Relaxed structures: C2/c SrAl4O7(110) on P63/mmc MoSe2(0001)

2 cells of SrAl4O7(110) on 9 of MoSe2(0001), with [001] along [1-100]; the film is strained by +4.6% and −4.3% in the plane and +0.6% along its normal. The learned potential PET-MAD placed the film on the substrate, for up to three pairs of terminations. DFT then relaxed up to 6 Å on each side of the interface, with the rest of the substrate held and the rest of the film rigid, and the same atoms of each slab alone.

The interface (48 Al, 36 Mo, 84 O, 72 Se and 12 Sr atoms), relaxed in r2SCAN+rVV10:
252
Lattice="0 5.733 0 -14.8948 -2.8665 0 0 0 60.48" pbc="T T F"
Se -13.235 -1.911 7.001
Se -14.89 0.955 7.001
Se -11.58 0.955 7.001
Se -8.27 0.955 7.001
Se -4.96 0.955 7.001
Se -1.65 0.955 7.001
Se -9.925 3.822 7.001
Se -6.615 3.822 7.001
Se -3.305 3.822 7.001
Mo -14.892 -0.956 8.656
Mo -11.582 -0.956 8.656
Mo -8.272 -0.956 8.656
Mo -13.237 1.91 8.656
Mo -9.927 1.91 8.656
Mo -6.617 1.91 8.656
Mo -3.307 1.91 8.656
Mo -4.962 4.777 8.656
Mo -1.652 4.777 8.656
Se -13.237 -1.913 10.305
Se -14.892 0.954 10.305
Se -11.582 0.954 10.305
Se -8.273 0.954 10.305
Se -4.963 0.954 10.305
Se -1.653 0.954 10.305
Se -9.928 3.821 10.305
Se -6.617 3.821 10.305
Se -3.308 3.82 10.305
Se -11.585 -0.955 13.59
Se -8.275 -0.956 13.59
Se -4.965 -0.956 13.59
Se -13.24 1.911 13.59
Se -9.93 1.911 13.59
Se -6.62 1.911 13.59
Se -3.31 1.911 13.59
Se 0 1.911 13.59
Se -1.655 4.777 13.59
Mo -13.24 -1.911 15.249
Mo -9.93 -1.911 15.249
Mo -11.585 0.955 15.249
Mo -8.275 0.955 15.249
Mo -4.965 0.955 15.249
Mo -1.655 0.955 15.249
Mo -6.62 3.822 15.249
Mo -3.31 3.822 15.249
Mo 0 3.822 15.249
Se -11.585 -0.955 16.908
Se -8.275 -0.956 16.908
Se -4.965 -0.956 16.908
Se -13.24 1.911 16.908
Se -9.93 1.911 16.908
Se -6.62 1.911 16.908
Se -3.31 1.911 16.908
Se 0 1.911 16.908
Se -1.655 4.777 16.908
Se -13.24 -1.911 20.153
Se -9.93 -1.911 20.153
Se -11.585 0.955 20.153
Se -8.275 0.955 20.153
Se -4.965 0.955 20.153
Se -1.655 0.955 20.153
Se -6.62 3.822 20.153
Se -3.31 3.822 20.153
Se 0 3.822 20.153
Mo -11.585 -0.955 21.812
Mo -8.275 -0.956 21.812
Mo -4.965 -0.956 21.812
Mo -13.24 1.911 21.812
Mo -9.93 1.911 21.812
Mo -6.62 1.911 21.812
Mo -3.31 1.911 21.812
Mo 0 1.911 21.812
Mo -1.655 4.777 21.812
Se -13.24 -1.911 23.471
Se -9.93 -1.911 23.471
Se -11.585 0.955 23.471
Se -8.275 0.955 23.471
Se -4.965 0.955 23.471
Se -1.655 0.955 23.471
Se -6.62 3.822 23.471
Se -3.31 3.822 23.471
Se 0 3.822 23.471
Se -11.526 -0.968 26.723
Se -8.216 -0.907 26.72
Se -4.878 -0.9 26.743
Se -13.193 1.897 26.726
Se -9.865 1.928 26.714
Se -14.844 -0.967 26.778
Se -3.239 1.935 26.782
Se -6.56 1.956 26.754
Se -1.59 4.791 26.757
Mo -13.162 -1.936 28.398
Mo -1.593 0.938 28.44
Mo -14.838 0.957 28.413
Mo -11.51 0.953 28.365
Mo -8.239 0.99 28.398
Mo -4.91 0.994 28.422
Mo -9.855 3.833 28.376
Mo -6.56 3.902 28.372
Mo -3.238 3.863 28.423
Se -11.497 -0.957 30.031
Se -13.146 1.87 30.01
Se -6.604 2.019 30.02
Se -14.808 -0.986 30.092
Se -8.219 -0.915 30.059
Se -4.906 -0.905 30.064
Se -9.886 1.929 30.061
Se -3.256 1.938 30.069
Se -1.586 4.775 30.111
O -5.74 0.902 32.501
O -13.326 2.685 32.611
Al -14.139 -1.569 32.701
Al -6.505 2.385 32.767
O -9.718 0.123 32.918
O -13.059 -0.282 32.983
O -2.304 4.475 32.974
O -5.486 3.716 33.079
Sr -10.995 -1.786 33.373
Sr -3.374 2.361 33.367
Al -5.69 -0.368 33.707
Al -13.221 1.314 33.714
O -0.63 1.142 33.754
O -7.926 2.365 33.769
Al -8.7 0.684 34.157
Al -1.298 5.117 34.185
O -7.343 -0.513 34.424
O -14.823 1.095 34.507
O -11.957 1.874 34.745
O -4.544 0.38 34.773
Al -0.544 2.371 35.139
Al -7.976 3.657 35.085
O -9.652 -1.827 35.419
O -2.217 2.559 35.468
O -1.894 -0.295 35.791
O -9.314 1.048 35.76
Al -3.587 -0.106 36.106
Al -11 1.34 36.067
O -14.475 -1.052 36.439
O -7.054 3.21 36.463
O -11.646 -0.276 36.596
O -4.223 4.024 36.634
Al -10.395 -1.511 36.957
Al -2.986 2.792 36.992
Al -13.211 -0.424 37.443
O -3.616 1.142 37.42
O -11.05 2.572 37.406
Al -5.795 3.871 37.45
Sr -8.007 1.231 37.855
Sr -0.56 5.531 37.855
O -5.987 -0.245 38.129
O -13.434 1.188 38.129
O -9.506 -0.862 38.287
O -2.059 3.438 38.287
O -13.018 -1.659 38.697
Al -4.879 1.026 38.688
Al -12.327 2.46 38.688
O -5.571 2.64 38.697
Al -9.04 -1.367 39.872
O -0.9 1.318 39.864
O -8.347 2.751 39.864
Al -1.592 2.933 39.872
O -4.417 0.522 40.275
O -11.865 1.955 40.275
O -7.933 -0.096 40.434
O -0.486 4.204 40.434
Sr -13.36 -0.141 40.705
Sr -5.912 4.159 40.705
Al -0.686 0.088 41.113
Al -8.133 1.521 41.113
O -10.293 -1.511 41.158
O -2.846 2.788 41.158
Al -3.508 1.143 41.606
Al -10.956 2.576 41.606
O -2.25 -0.087 41.955
O -9.698 1.346 41.955
O -14.303 -2.124 42.074
O -6.856 2.175 42.074
Al -10.324 -0.274 42.474
Al -2.876 4.025 42.474
O -12.011 -0.024 42.772
O -4.564 4.276 42.772
O -4.26 1.412 43.141
O -11.708 2.845 43.141
Al -5.947 1.664 43.437
Al -13.395 3.097 43.437
O -9.417 -0.786 43.84
O -1.97 3.514 43.84
O -6.574 0.044 43.958
O -14.021 1.478 43.958
Al -12.765 0.247 44.306
Al -5.317 4.547 44.306
O -13.428 -1.399 44.753
Al -8.139 -0.132 44.799
O -5.98 2.901 44.753
Al -0.691 4.168 44.799
Sr -2.913 1.527 45.206
Sr -10.36 2.961 45.206
O -0.892 0.051 45.48
O -8.34 1.484 45.48
O -4.412 -0.566 45.639
O -11.859 0.868 45.639
Al -14.68 -1.544 46.039
O -7.924 -1.363 46.048
Al -7.233 2.756 46.039
O -0.476 2.937 46.048
O -10.7 -1.252 47.215
Al -11.393 0.362 47.223
O -3.253 3.047 47.215
Al -3.945 4.662 47.223
O -14.218 -2.048 47.626
O -6.77 2.251 47.626
O -2.839 0.2 47.785
O -10.287 1.633 47.785
Sr -8.265 0.155 48.056
Sr -0.818 4.455 48.056
O -12.646 0.233 48.518
Al -3.055 1.813 48.463
Al -10.503 3.246 48.463
O -5.198 4.532 48.518
Al -13.308 -1.415 48.952
Al -5.861 2.884 48.952
O -4.615 1.649 49.303
O -12.063 3.082 49.303
O -1.789 2.472 49.436
O -9.236 3.905 49.436
Al -5.248 0.039 49.852
Al -12.696 1.473 49.852
O -6.947 0.31 50.117
O -14.395 1.743 50.117
O -14.075 -1.115 50.477
O -6.627 3.185 50.477
Al -0.86 1.968 50.777
Al -8.307 3.402 50.777
O -4.303 -0.467 51.199
O -11.751 0.967 51.199
O -1.507 0.418 51.458
O -8.954 1.851 51.458
Al -7.563 0.684 51.715
Al -0.115 4.984 51.715
O -8.316 -1.038 52.099
O -0.868 3.262 52.099
Al -3.135 0.262 52.257
Al -10.583 1.695 52.257
Sr -12.948 -0.992 52.648
Sr -5.501 3.308 52.648
O -3.354 1.916 52.84
O -10.802 3.35 52.84
O -6.54 1.258 52.925
O -13.988 2.691 52.925
Al -9.787 -1.042 53
Al -2.339 3.258 53
O -10.465 0.417 53.47
O -3.017 4.716 53.47

The strained slab of C2/c SrAl4O7(110) alone (48 Al, 84 O and 12 Sr atoms), relaxed in r2SCAN+rVV10:
144
Lattice="0 5.733 0 -14.8948 -2.8665 0 0 0 34.56" pbc="T T F"
O -5.811 0.977 6.764
O -13.259 2.41 6.764
Al -13.915 -1.869 7.265
O -9.74 0.149 7.323
Al -6.468 2.431 7.265
O -2.293 4.448 7.323
O -12.908 -0.523 7.406
O -5.46 3.777 7.406
Sr -10.759 -1.91 7.579
Sr -3.312 2.389 7.579
Al -5.686 -0.297 7.982
Al -13.133 1.136 7.982
O -0.5 0.996 8.149
O -7.947 2.43 8.149
Al -8.709 0.711 8.529
Al -1.262 5.011 8.529
O -7.32 -0.457 8.776
O -14.767 0.977 8.776
O -4.526 0.44 9.046
O -11.973 1.873 9.046
Al -0.519 2.295 9.462
Al -7.966 3.729 9.462
O -9.646 -1.787 9.757
O -2.199 2.513 9.757
O -1.874 -0.35 10.124
O -9.321 1.083 10.124
Al -3.573 -0.076 10.386
Al -11.02 1.357 10.386
O -14.481 -1.072 10.802
O -7.033 3.228 10.802
O -11.654 -0.252 10.934
O -4.206 4.048 10.934
Al -10.409 -1.488 11.287
Al -2.962 2.812 11.287
O -3.619 1.162 11.72
O -11.067 2.595 11.72
Al -13.212 -0.415 11.777
Al -5.765 3.885 11.777
Sr -8.001 1.241 12.182
Sr -0.554 5.541 12.182
O -5.981 -0.236 12.455
O -13.428 1.197 12.455
O -9.5 -0.852 12.614
O -2.053 3.448 12.614
O -13.012 -1.65 13.023
Al -4.873 1.036 13.015
Al -12.321 2.469 13.015
O -5.564 2.65 13.023
Al -9.034 -1.358 14.199
O -0.893 1.328 14.19
O -8.341 2.761 14.19
Al -1.586 2.942 14.199
O -4.411 0.531 14.602
O -11.859 1.965 14.602
O -7.927 -0.087 14.761
O -0.48 4.213 14.761
Sr -13.353 -0.132 15.031
Sr -5.906 4.168 15.031
Al -0.68 0.097 15.44
Al -8.127 1.531 15.44
O -10.287 -1.502 15.485
O -2.839 2.798 15.485
Al -3.502 1.152 15.933
Al -10.95 2.585 15.933
O -2.244 -0.078 16.282
O -9.692 1.355 16.282
O -14.297 -2.115 16.401
O -6.85 2.185 16.401
Al -10.318 -0.265 16.801
Al -2.87 4.035 16.801
O -12.005 -0.015 17.098
O -4.557 4.285 17.098
O -4.254 1.422 17.468
O -11.702 2.855 17.468
Al -5.941 1.673 17.764
Al -13.388 3.106 17.764
O -9.411 -0.776 18.166
O -1.964 3.523 18.166
O -6.568 0.054 18.285
O -14.015 1.487 18.285
Al -12.759 0.256 18.633
Al -5.311 4.556 18.633
O -13.422 -1.39 19.079
Al -8.133 -0.122 19.126
O -5.974 2.91 19.079
Al -0.685 4.177 19.126
Sr -2.907 1.537 19.533
Sr -10.354 2.97 19.533
O -0.886 0.06 19.806
O -8.334 1.493 19.806
O -4.406 -0.556 19.965
O -11.853 0.877 19.965
Al -14.674 -1.535 20.366
O -7.918 -1.354 20.375
Al -7.226 2.765 20.366
O -0.47 2.946 20.375
O -10.694 -1.243 21.541
Al -11.387 0.371 21.55
O -3.247 3.057 21.541
Al -3.939 4.671 21.55
O -14.212 -2.039 21.953
O -6.764 2.261 21.953
O -2.833 0.209 22.112
O -10.28 1.643 22.112
Sr -8.259 0.164 22.383
Sr -0.812 4.464 22.383
O -12.639 0.242 22.845
Al -3.049 1.822 22.79
Al -10.497 3.255 22.79
O -5.192 4.542 22.845
Al -13.302 -1.406 23.278
Al -5.855 2.894 23.278
O -4.609 1.658 23.629
O -12.057 3.091 23.629
O -1.783 2.482 23.762
O -9.23 3.915 23.762
Al -5.242 0.049 24.179
Al -12.689 1.482 24.179
O -6.941 0.319 24.443
O -14.389 1.753 24.443
O -14.069 -1.106 24.803
O -6.621 3.194 24.803
Al -0.854 1.978 25.104
Al -8.301 3.411 25.104
O -4.297 -0.457 25.526
O -11.745 0.976 25.526
O -1.501 0.427 25.785
O -8.948 1.86 25.785
Al -7.557 0.693 26.042
Al -0.109 4.993 26.042
O -8.31 -1.028 26.425
O -0.862 3.272 26.425
Al -3.129 0.271 26.584
Al -10.577 1.704 26.584
Sr -12.942 -0.983 26.975
Sr -5.495 3.317 26.975
O -3.348 1.926 27.166
O -10.796 3.359 27.166
Al -9.78 -1.032 27.327
O -6.534 1.267 27.252
O -13.982 2.7 27.252
Al -2.333 3.268 27.327
O -10.459 0.426 27.796
O -3.011 4.726 27.796
